Relaxed structures from a DFT study of the aqueous cleavage of the Ge-H bond of Ge(OH)3-H by OH⁻; 3 further explicit waters

They can include metastable forms and fragments. Learned potentials proposed many of the starting structures.

The reactants' complex (1 Ge, 11 H and 7 O atoms, charge -1, singlet), relaxed in B3LYP-D4 in a continuum of water:
19
pbc="F F F"
O -0.926 1.302 0.682
Ge -2.033 0.023 0.28
O -2.049 -0.289 -1.509
O -1.541 -1.543 1.062
H -3.502 0.222 0.674
O 1.32 0.593 1.781
O 0.583 2.137 -1.288
O 0.701 -0.493 -2.133
O 1.204 -1.694 0.361
H 0.415 0.876 1.405
H -1.124 -0.402 -1.833
H -0.6 -1.742 0.862
H 1.173 0.454 2.728
H -0.014 1.849 -0.52
H 1.388 2.476 -0.87
H 0.953 -0.973 -1.313
H 0.788 0.46 -1.89
H 1.881 -2.351 0.581
H 1.383 -0.904 0.939

The products' complex (1 Ge, 11 H and 7 O atoms, charge -1, singlet), relaxed in B3LYP-D4 in a continuum of water:
19
pbc="F F F"
O -2.208 0.003 -1.459
Ge -0.717 -0.638 -0.669
O -0.941 -2.418 -0.475
O 0.609 -0.608 -1.873
H -3.59 -2.13 1.339
O 2.077 -0.129 1.586
O -0.421 0.248 0.774
O 2.487 1.196 -0.857
O 0.329 2.709 0.113
H -2.419 -0.482 -2.273
H -1.685 -2.613 0.117
H 1.307 0.037 -1.598
H 2.242 -1.083 1.616
H 1.108 -0.039 1.322
H -3.108 -1.616 1.628
H 2.562 0.681 -0.021
H 1.824 1.883 -0.614
H 0.546 3.19 0.925
H -0.002 1.808 0.417

An intermediate (1 Ge, 11 H and 7 O atoms, charge -1, singlet), relaxed in B3LYP-D4 in a continuum of water:
19
pbc="F F F"
O -1.744 0.04 0.322
Ge -0.696 -1.473 0.245
O -1.602 -2.09 -1.321
O 0.856 -1.327 -0.74
H -1.067 -2.768 0.991
O 0.216 -0.724 1.797
O 0.609 0.83 -2.504
O 1.726 1.438 1.447
O -0.29 2.32 -0.267
H -2.422 -0.028 -0.368
H -1.434 -1.517 -2.085
H 1.56 -0.988 -0.164
H 0.704 -1.427 2.249
H -0.881 1.561 -0.047
H 0.725 0.006 -1.978
H 1.773 1.901 2.296
H 1.183 0.613 1.626
H 0.302 1.469 -1.824
H 0.482 2.163 0.323

An intermediate (1 Ge, 11 H and 7 O atoms, charge -1, singlet), relaxed in B3LYP-D4 in a continuum of water:
19
pbc="F F F"
O -1.376 -0.352 1.727
Ge -1.833 -0.477 0.022
O -1.004 -1.797 -0.825
O -1.673 1.064 -0.843
H 2.314 0.518 -0.003
O 1.659 -1.804 -0.465
O 0.837 1.486 -1.714
O -3.563 -0.879 0.114
O 1.015 0.831 2.064
H -0.491 0.095 1.847
H -0.015 -1.785 -0.68
H -0.742 1.225 -1.167
H 1.951 -0.852 -0.261
H 1.053 2.431 -1.759
H 1.465 1.11 -1.01
H -3.958 -1.019 -0.761
H 1.889 -2.306 0.333
H 1.554 0.722 1.21
H 0.918 1.79 2.17
